Relaxed surfaces of Ti9C2O4 (P-3c1)

Miller indices refer to the conventional cell with roughly a = 5.2 Å, c = 14.5 Å. A slab's termination, or an adsorbate's site, needn't be the most stable one. Unless it was free, the lattice is the bulk crystal's, which may come from another functional.

A (11-24) slab (20 C, 40 O and 90 Ti atoms), relaxed in r2SCAN:
150
Lattice="9.0251 0 0 0 17.8407 0 0 0 25.8669" pbc="T T F"
C 4.53 0.21 7.745
C 8.923 3.738 7.685
O 7.58 0.421 7.94
Ti 3.12 1.716 8.129
Ti 5.95 1.687 8.097
Ti 0.01 1.856 8.158
O 7.479 9.373 8.155
Ti 3.027 16.678 8.235
Ti 0.019 16.823 8.199
Ti 6.089 16.733 8.258
O 2.978 5.78 8.452
O 5.975 5.948 8.533
Ti 1.538 4.306 8.693
Ti 4.484 4.345 8.748
Ti 7.438 4.501 8.686
Ti 1.544 7.28 8.835
Ti 7.32 7.559 8.793
O 3.079 14.712 8.763
O 5.978 14.855 8.843
Ti 4.459 7.216 8.868
O 1.468 11.318 9.2
Ti 6.042 9.968 9.34
C 4.499 11.442 9.261
O 1.547 2.277 9.363
C 4.52 2.39 9.443
Ti 8.986 9.811 9.376
Ti 2.988 9.947 9.436
Ti 2.995 12.836 9.425
Ti 5.915 12.96 9.5
Ti 0.058 12.721 9.644
C 9.004 7.77 9.962
Ti 4.57 0.331 10.144
O 2.993 7.894 10.081
Ti 1.527 15.244 10.116
Ti 1.482 0.352 10.197
Ti 7.579 0.385 10.199
Ti 4.498 15.234 10.207
Ti 7.548 15.24 10.177
C 0.008 16.658 10.166
O 3.006 16.764 10.254
O 7.534 4.266 10.698
Ti 0.013 2.802 10.825
Ti 2.984 2.817 10.816
Ti 6.031 2.816 10.801
O 1.46 4.367 10.81
Ti 3.019 5.781 10.774
Ti 6.003 5.81 10.769
Ti 9 5.854 10.754
O 7.522 13.234 10.77
O 1.535 13.295 10.895
Ti 7.53 8.319 11.431
O 6.005 9.782 11.403
O 6.026 0.798 11.529
Ti 1.456 8.317 11.455
Ti 4.534 8.28 11.469
C 9.008 9.856 11.525
Ti 1.527 11.245 11.486
Ti 4.533 11.275 11.468
Ti 7.51 11.272 11.483
C 0.02 0.928 11.653
C 4.515 6.226 12.12
O 7.505 6.356 12.202
Ti 6.054 13.743 12.243
Ti 2.992 13.733 12.305
Ti 9.005 13.742 12.276
C 4.524 15.127 12.281
O 7.521 15.273 12.32
Ti 0.008 16.729 12.264
Ti 3.058 16.689 12.317
Ti 5.973 16.691 12.314
Ti 4.545 1.346 12.937
O 3.017 2.756 12.905
Ti 1.524 4.317 12.907
Ti 4.481 4.32 12.93
Ti 7.515 4.344 12.853
O 3.043 11.696 12.872
Ti 1.51 1.322 13.014
Ti 7.501 1.349 12.96
O 6.008 2.91 12.962
O 5.982 11.81 12.995
Ti 5.967 6.817 13.55
O 1.504 8.233 13.547
Ti 3.052 6.816 13.552
Ti 9.017 6.778 13.603
C 4.501 8.38 13.586
Ti 0.02 9.764 13.591
Ti 2.971 9.764 13.624
Ti 6.034 9.773 13.562
O 1.52 17.151 13.665
C 4.51 17.281 13.747
C 9.005 4.738 14.214
O 3 4.868 14.338
C 0.018 13.65 14.342
Ti 1.515 12.234 14.384
Ti 4.492 12.231 14.399
Ti 7.498 12.261 14.381
Ti 1.495 15.187 14.436
Ti 4.491 15.227 14.398
Ti 7.569 15.19 14.412
O 3.02 13.725 14.463
Ti 9.012 2.864 15.042
O 7.49 10.212 14.972
O 7.565 1.299 15.057
Ti 6.041 2.849 15.051
Ti 2.994 2.85 15.066
O 1.503 10.273 15.097
Ti 0.025 17.652 15.112
Ti 3.022 17.697 15.097
Ti 6.006 17.726 15.093
O 1.492 1.4 15.169
O 6.019 6.743 15.613
Ti 1.446 5.281 15.668
Ti 4.455 5.335 15.723
Ti 7.543 5.314 15.67
C 9.017 6.849 15.7
Ti 1.477 8.266 15.69
Ti 4.527 8.272 15.66
Ti 7.498 8.263 15.75
O 6.032 15.612 15.786
C 0.021 15.737 15.904
Ti 8.967 10.786 16.223
C 4.505 3.276 16.424
Ti 3.11 10.546 16.367
Ti 6.03 10.67 16.442
Ti 6.037 13.56 16.431
O 7.478 3.389 16.503
Ti 2.983 13.539 16.527
Ti 0.039 13.696 16.491
C 4.526 12.065 16.606
O 7.557 12.188 16.667
O 3.048 8.651 17.024
Ti 7.481 16.226 17.031
Ti 4.566 16.291 16.999
Ti 4.541 1.321 17.118
O 5.946 8.794 17.104
Ti 1.705 15.947 17.074
Ti 1.587 1.165 17.181
Ti 7.487 1.36 17.174
O 3.051 17.559 17.334
O 6.047 17.727 17.415
Ti 2.936 6.774 17.609
Ti 5.999 6.828 17.632
Ti 9.015 3.81 17.709
Ti 5.905 3.95 17.738
Ti 9.007 6.684 17.668
O 1.546 14.134 17.712
Ti 3.075 3.979 17.77
O 1.446 5.245 17.927
C 4.495 5.456 18.122
C 0.102 1.928 18.182

A (02-21) slab (20 C, 40 O and 90 Ti atoms), relaxed in r2SCAN:
150
Lattice="5.2107 0 0 -2.6053 29.3106 0 0 0 28.4442" pbc="T T F"
Ti 3.513 6.365 7.53
O -0.039 5.458 7.635
Ti 1.587 4.345 7.916
Ti 3.628 1.701 8.218
O 0.076 0.729 8.3
Ti -1.113 28.673 8.569
O 2.601 27.419 8.669
Ti 0.983 26.389 8.926
C 2.54 5.741 9.094
Ti 0.667 6.727 9.077
Ti -1.082 23.771 9.248
C 2.539 3.068 9.29
Ti 4.256 4.347 9.261
O 2.477 22.782 9.364
Ti 0.817 2.021 9.646
Ti 1.078 21.416 9.679
O 2.588 20.176 9.806
Ti 1.725 28.916 9.89
C -0.029 27.778 10.03
Ti -0.999 19.157 10.081
Ti -1.717 26.439 10.242
O -0.065 8.075 10.322
C 0.009 25.142 10.299
Ti 1.072 16.577 10.439
Ti 3.441 6.936 10.484
O 2.726 15.593 10.555
Ti 1.734 4.58 10.711
Ti 1.745 24.116 10.675
O -0.026 3.444 10.906
Ti -1.059 14.249 10.866
Ti 3.457 2.212 11.028
O 2.643 13.001 10.991
Ti -1.744 21.711 10.97
C 0.002 20.565 11.164
O -0.022 0.923 11.289
Ti 1.024 11.99 11.263
Ti 1.699 19.24 11.406
Ti -0.862 29.085 11.407
C -0.022 17.944 11.488
Ti 4.295 9.363 11.586
O 2.544 8.396 11.652
Ti 0.817 26.687 11.713
Ti 0.894 7.131 11.921
Ti 3.454 16.926 11.872
O 2.594 25.566 11.906
Ti -0.889 24.328 12.045
O 2.6 5.885 12.103
Ti 1.758 14.53 12.165
Ti 4.363 4.77 12.285
C 0.015 13.388 12.349
O 2.605 23.041 12.35
Ti 0.849 21.89 12.512
Ti 0.863 2.391 12.551
Ti 3.53 12.062 12.582
O 2.608 1.27 12.704
C 0.052 10.767 12.685
Ti -0.841 19.515 12.863
Ti 1.701 29.28 12.885
Ti 1.799 9.722 13.026
O 2.602 18.39 13.085
O -0.016 28.048 13.059
Ti 0.88 17.148 13.24
Ti -1.777 26.921 13.252
Ti 3.478 7.357 13.369
C -0.008 6.251 13.558
O 2.596 15.869 13.555
Ti 1.723 24.537 13.556
Ti 1.692 4.956 13.732
Ti -0.863 14.703 13.686
O -0.023 23.403 13.714
C -0.006 3.674 13.91
Ti 0.854 12.322 14.041
Ti -1.749 22.106 13.988
Ti 3.462 2.591 14.085
O -0.019 20.887 14.187
O 2.624 11.202 14.257
Ti 1.749 0.188 14.359
Ti 1.751 19.768 14.404
Ti -0.856 9.984 14.456
C 2.611 28.416 14.534
O 2.629 8.686 14.73
Ti 0.914 27.134 14.712
Ti 3.469 17.387 14.758
Ti 0.882 7.553 14.888
O 0.009 16.221 14.89
C 2.613 25.838 14.886
Ti -0.873 24.732 15.075
Ti 4.383 5.169 15.193
Ti 1.725 14.941 15.204
O 2.621 4.041 15.385
O 0.003 13.699 15.359
Ti 0.806 22.367 15.418
Ti 0.904 2.809 15.56
Ti 3.446 12.575 15.581
O 2.602 1.509 15.74
C 2.553 21.323 15.759
Ti 4.348 0.388 15.893
Ti 1.756 10.2 15.933
Ti -0.925 20.028 15.862
O 0 9.049 16.094
C 2.59 18.702 16.095
Ti -1.758 27.32 16.159
Ti 0.848 17.56 16.279
O 0.006 26.205 16.342
Ti 3.494 7.761 16.399
O 0.012 6.524 16.539
Ti 1.711 24.959 16.523
Ti -0.849 15.164 16.573
Ti 1.789 5.402 16.731
O 0.061 23.694 16.792
Ti -1.689 22.727 16.858
Ti 3.467 3.005 17.037
Ti 0.906 12.85 17.038
C 2.627 14.146 16.956
O 0.022 1.856 17.156
Ti 1.582 20.099 17.181
C 2.604 11.524 17.28
Ti 1.754 0.567 17.416
Ti -0.861 10.378 17.474
O -0.037 19.089 17.453
O 2.631 28.645 17.538
Ti -1.546 17.841 17.578
Ti 0.872 27.51 17.733
Ti 0.861 7.974 17.769
O -0.121 16.497 17.889
Ti 1.534 15.512 18.005
Ti -0.835 25.153 17.96
C 2.596 6.948 18.146
O 2.67 24.015 18.122
Ti 4.322 5.651 18.202
C 2.634 4.311 18.414
Ti 3.604 12.933 18.363
Ti 0.881 3.174 18.554
O 0.017 11.914 18.638
Ti 4.394 0.757 18.798
Ti 1.527 10.674 18.765
O 0.128 9.308 19.08
Ti 3.687 8.318 19.196
Ti -1.651 27.742 19.183
C 0.066 29.022 19.154
Ti 1.938 25.362 19.367
C 0.065 26.348 19.35
Ti 1.622 5.7 19.518
O 0.004 4.671 19.775
Ti 3.718 3.417 19.875
O -0.076 2.05 20.144
Ti 1.583 1.078 20.226
Ti 1.018 27.745 20.528
O 2.645 26.632 20.81
Ti -0.908 25.724 20.914

A (20-21) slab (20 C, 40 O and 90 Ti atoms), relaxed in r2SCAN:
150
Lattice="5.2107 0 0 2.6053 29.3106 0 0 0 27.6233" pbc="T T F"
Ti 1.673 3.076 7.531
O 5.208 4.069 7.56
Ti 3.696 5.346 7.827
O 5.115 6.716 7.932
Ti 1.552 7.707 8.11
C 2.713 1.47 8.471
Ti 3.594 10.295 8.561
O 5.212 11.352 8.613
Ti 0.982 0.512 8.661
Ti 4.338 2.772 8.822
Ti 1.503 12.579 8.884
C 2.635 4.082 9.011
O 5.301 13.958 9.028
Ti 0.887 5.243 9.151
Ti 3.653 14.934 9.223
C 2.621 8.704 9.526
Ti 4.359 7.615 9.573
Ti 1.608 17.504 9.707
O 2.52 28.281 9.663
Ti 0.895 9.963 9.837
O 5.196 18.554 9.773
Ti 4.189 27.279 9.855
Ti 3.452 0.259 9.97
C 2.582 11.302 10.023
Ti 3.681 19.769 10.044
O 5.217 1.473 10.167
Ti 4.332 12.436 10.215
O 5.089 21.148 10.188
Ti 1.793 2.607 10.334
Ti 6.736 22.118 10.391
Ti 3.462 4.984 10.677
Ti 6.056 14.821 10.681
C 2.583 15.905 10.659
O 5.229 25.758 10.761
O 5.221 6.114 10.856
Ti 3.563 24.648 10.866
Ti 1.724 7.414 10.958
Ti 4.306 17.158 10.982
Ti 6.967 26.925 11.073
O 5.205 8.643 11.183
C 2.611 18.491 11.188
Ti 3.431 9.778 11.312
O 5.248 28.223 11.311
Ti 6.074 19.63 11.375
Ti 0.826 0.003 11.459
Ti 1.742 12.151 11.718
C 2.598 23.071 11.829
Ti 4.398 2.404 11.856
O 5.198 13.293 11.931
Ti 4.347 21.989 11.858
O 2.628 3.536 11.976
Ti 0.894 4.764 12.139
Ti 3.477 14.593 12.07
Ti 6.1 24.357 12.152
O 2.591 6.063 12.33
O 5.208 15.826 12.31
C 2.606 25.639 12.391
Ti 4.333 7.186 12.468
Ti 1.773 16.958 12.459
Ti 4.371 26.735 12.568
Ti 6.043 9.551 12.867
Ti 3.477 19.319 12.878
O 2.594 10.684 12.997
Ti 6.059 29.138 12.963
C 5.217 0.907 13.115
O 5.223 20.461 13.119
Ti 4.302 11.928 13.187
Ti 6.923 21.777 13.24
Ti 1.705 2.197 13.315
O 2.588 13.218 13.385
C 5.215 3.486 13.503
O 5.199 23.002 13.471
Ti 3.466 4.565 13.615
Ti 6.055 14.355 13.563
Ti 3.433 24.115 13.628
Ti 1.744 6.964 14.008
Ti 4.383 16.725 13.996
C 5.206 8.043 14.12
Ti 6.972 26.484 14.06
O 2.617 17.837 14.153
O 5.228 27.622 14.239
Ti 3.506 9.332 14.308
Ti 6.103 19.062 14.383
Ti 3.514 28.912 14.436
C 5.204 10.622 14.509
O 2.593 20.379 14.505
O 2.616 0.845 14.626
Ti 1.757 11.701 14.66
Ti 4.339 21.521 14.745
Ti 4.378 1.978 14.756
Ti 3.445 14.104 15.056
Ti 0.878 4.343 15.155
C 5.21 15.2 15.232
Ti 6.043 23.882 15.165
O 2.62 5.465 15.294
O 2.608 25.013 15.313
Ti 4.317 6.765 15.485
Ti 1.716 16.482 15.472
O 2.583 7.993 15.647
Ti 4.339 26.246 15.553
O 2.618 27.547 15.692
Ti 0.813 9.125 15.768
C 5.218 17.769 15.794
Ti 3.469 18.851 15.765
Ti 6.074 28.688 15.905
Ti 4.384 11.526 16.164
Ti 6.953 21.21 16.248
Ti 1.78 1.751 16.311
O 2.568 12.616 16.312
O 5.216 2.886 16.441
C 5.205 22.348 16.436
Ti 6.06 13.914 16.55
Ti 3.51 23.682 16.641
Ti 3.487 4.115 16.666
O 5.2 5.415 16.767
Ti 4.253 16.191 16.758
Ti 1.748 6.545 16.946
O 2.587 15.082 16.862
Ti 6.971 26.019 16.942
C 5.233 24.935 16.964
Ti 6.291 18.722 17.232
Ti 3.417 8.922 17.289
O 2.727 19.691 17.435
Ti 3.484 28.404 17.408
O 5.204 10.056 17.457
C 2.629 0.227 17.601
Ti 4.135 21.07 17.579
Ti 1.758 11.27 17.653
Ti 4.316 1.566 17.786
Ti 3.627 13.56 17.769
O 2.62 22.286 17.851
Ti 6.208 23.335 17.916
O 5.296 12.559 17.961
C 2.59 2.825 18.097
Ti 0.852 3.914 18.05
Ti 4.163 25.905 18.4
Ti 4.324 6.286 18.472
C 2.576 7.447 18.612
O 2.515 26.881 18.596
Ti 6.313 28.261 18.74
Ti 0.872 8.757 18.802
O 5.209 0.177 19.01
Ti 4.228 11.017 18.962
Ti 1.617 1.234 19.062
C 2.498 10.059 19.153
Ti 3.659 3.822 19.513
O 5.306 4.813 19.692
Ti 1.514 6.183 19.796
O 5.213 7.46 20.063
Ti 3.537 8.453 20.093

A (01-12) slab (12 C, 24 O and 54 Ti atoms), relaxed in r2SCAN:
90
Lattice="5.2107 0 0 0 17.0628 0 0 0 27.453" pbc="T T F"
Ti 0.878 4.253 7.512
Ti 1.728 12.785 7.512
O 2.526 3.451 7.978
O 0.079 11.982 7.978
Ti 4.154 2.55 8.678
Ti 3.662 11.081 8.678
Ti 3.227 5.205 8.807
Ti 4.589 13.736 8.807
C 5.115 4.296 9.19
C 2.701 12.827 9.19
O 2.511 6.963 9.369
O 0.094 15.494 9.369
Ti 1.62 3.068 9.904
Ti 0.985 11.6 9.904
Ti 0.91 0.142 10.012
Ti 0.794 5.97 9.961
Ti 1.696 8.673 10.012
Ti 1.812 14.501 9.961
C 5.12 1.892 10.44
C 2.696 10.423 10.44
O 5.15 7.808 10.456
O 2.666 16.339 10.456
Ti 4.318 3.861 11.136
Ti 3.498 12.392 11.136
Ti 3.391 1.052 11.184
Ti 3.49 6.741 11.203
Ti 4.425 9.583 11.184
Ti 4.326 15.272 11.203
O 2.554 2.895 11.757
O 0.051 11.427 11.757
O 5.185 5.654 11.866
O 2.631 14.186 11.866
Ti 0.833 1.846 12.396
Ti 0.863 7.526 12.445
Ti 1.772 10.378 12.396
Ti 1.742 16.057 12.445
Ti 1.742 4.693 12.471
Ti 0.863 13.224 12.471
C 2.579 6.573 13.052
C 0.027 15.105 13.052
O 2.604 0.747 13.164
O 0.001 9.279 13.164
Ti 3.45 2.608 13.681
Ti 4.274 5.459 13.727
Ti 4.366 11.14 13.681
Ti 3.542 13.991 13.727
Ti 3.45 8.31 13.772
Ti 4.366 16.842 13.772
O 0.001 1.64 14.289
O 2.604 10.171 14.289
C 2.579 4.345 14.401
C 0.027 12.876 14.401
Ti 0.863 3.392 15.008
Ti 1.742 6.225 14.982
Ti 1.742 11.924 15.008
Ti 0.863 14.757 14.982
Ti 1.772 0.541 15.057
Ti 0.833 9.072 15.057
O 5.185 5.264 15.587
O 2.631 13.795 15.587
O 2.554 8.023 15.696
O 0.051 16.554 15.696
Ti 3.49 4.178 16.25
Ti 4.326 12.709 16.25
Ti 4.425 1.335 16.269
Ti 4.318 7.057 16.317
Ti 3.391 9.867 16.269
Ti 3.498 15.589 16.317
C 2.696 0.495 17.013
O 5.15 3.111 16.997
C 5.12 9.026 17.013
O 2.666 11.642 16.997
Ti 1.696 2.245 17.441
Ti 0.91 10.776 17.441
Ti 0.794 4.948 17.492
Ti 1.62 7.85 17.549
Ti 1.812 13.48 17.492
Ti 0.985 16.381 17.549
O 2.511 3.955 18.084
O 0.094 12.487 18.084
C 5.115 6.622 18.263
C 2.701 15.154 18.263
Ti 3.227 5.713 18.646
Ti 4.589 14.245 18.646
Ti 4.154 8.369 18.775
Ti 3.662 16.9 18.775
O 2.526 7.467 19.475
O 0.079 15.999 19.475
Ti 0.878 6.665 19.941
Ti 1.728 15.197 19.941

A (01-13) slab (16 C, 32 O and 72 Ti atoms), relaxed in r2SCAN with the first 63 atoms held:
120
Lattice="5.2107 0 0 -2.6053 19.8231 0 0 0 30.067" pbc="T T F"
Ti 1.689 2.644 11.737
Ti -0.856 9.275 11.744
Ti 1.749 15.837 11.73
O 0 11.205 11.971
O 2.605 17.709 12.067
Ti 3.498 6.453 12.295
Ti 0.845 13.098 12.317
Ti -1.749 19.672 12.263
C 0 15.048 12.496
C 0 1.693 12.626
Ti 4.366 3.644 12.806
Ti 1.713 10.288 12.828
Ti -0.856 16.893 12.859
O 0 18.855 13.055
O 0 5.536 13.152
Ti 3.462 0.904 13.393
Ti 0.856 7.466 13.378
Ti -1.689 14.097 13.385
O 2.605 2.834 13.619
O 0 9.339 13.716
Ti -0.856 11.301 13.911
Ti 1.713 17.906 13.943
Ti 1.761 4.727 13.965
C 2.605 6.677 14.144
C 0 13.146 14.274
Ti 0.893 1.917 14.476
Ti 3.462 8.522 14.508
Ti 0.845 15.096 14.454
O 2.605 10.485 14.703
O 0 16.989 14.8
Ti 4.295 5.726 15.034
Ti 1.749 12.357 15.041
Ti -0.856 18.919 15.026
O 2.605 14.287 15.267
O 2.605 0.968 15.364
Ti 3.462 2.93 15.559
Ti 0.893 9.535 15.591
Ti -1.761 16.18 15.613
C 2.605 18.13 15.793
C 2.605 4.775 15.923
Ti 1.761 6.725 16.102
Ti -0.893 13.37 16.124
Ti 4.354 0.152 16.156
O 0 2.114 16.351
O 2.605 8.618 16.448
Ti 0.856 3.986 16.689
Ti 3.462 10.548 16.674
Ti 0.916 17.179 16.682
O 0 5.916 16.915
O 2.605 12.42 17.012
Ti 1.713 1.164 17.239
Ti 1.749 14.383 17.208
Ti -0.845 7.809 17.261
C 0 9.759 17.441
C 2.605 16.228 17.571
Ti 3.498 4.999 17.772
Ti 0.856 11.604 17.804
Ti -1.761 18.178 17.75
O 0 13.566 18
O 0 0.248 18.096
Ti 4.354 2.177 18.323
Ti 1.689 8.808 18.33
Ti -0.856 15.439 18.337
Ti 1.686 11.664 7.535
O 0.035 10.984 8.157
Ti -0.66 12.877 8.604
Ti 1.616 19.276 8.636
O 0.075 14.708 8.797
Ti 3.611 10.248 9.014
C -0.096 18.429 9.14
Ti 0.902 3.251 9.153
C 2.659 12.059 9.17
Ti 0.851 16.533 9.192
Ti 1.783 13.858 9.579
Ti 1.814 0.507 9.734
O 2.636 15.774 9.708
O 2.57 2.466 9.786
Ti 0.937 11.003 10.117
Ti -1.796 17.619 10.079
Ti 3.273 4.415 10.237
O 2.611 19.563 10.327
O 2.535 6.294 10.474
Ti 4.36 1.668 10.629
Ti -0.893 14.86 10.636
C -0.057 3.65 10.793
Ti 1.703 8.126 10.777
C 2.636 9.96 10.883
Ti 0.834 5.472 11.223
Ti 3.457 12.025 11.156
Ti 0.896 18.676 11.207
O -0.055 7.374 11.372
O 2.607 13.918 11.513
O -0.005 17.341 18.565
O -0.05 4.083 18.694
Ti 0.838 5.999 18.842
Ti 0.848 19.246 18.914
Ti 3.471 12.605 18.953
C 2.633 1.492 19.185
Ti 1.706 3.33 19.289
C -0.042 7.835 19.285
Ti -0.831 9.818 19.408
Ti 1.699 16.399 19.421
O 2.538 5.178 19.588
Ti 3.304 7.052 19.826
O -0.013 11.717 19.755
Ti 0.792 13.654 19.913
Ti 0.934 0.443 19.95
O 2.608 9.068 20.315
Ti 1.737 11.004 20.311
O -0.005 15.469 20.42
Ti -0.852 17.377 20.494
C 2.452 12.909 20.773
Ti 0.972 8.174 20.913
Ti -1.867 14.731 20.869
C 0.037 19.196 20.896
Ti 3.604 1.194 21.053
O 2.638 16.573 21.271
Ti 1.925 18.401 21.469
O 0.029 0.46 21.91
Ti -0.928 19.596 22.533
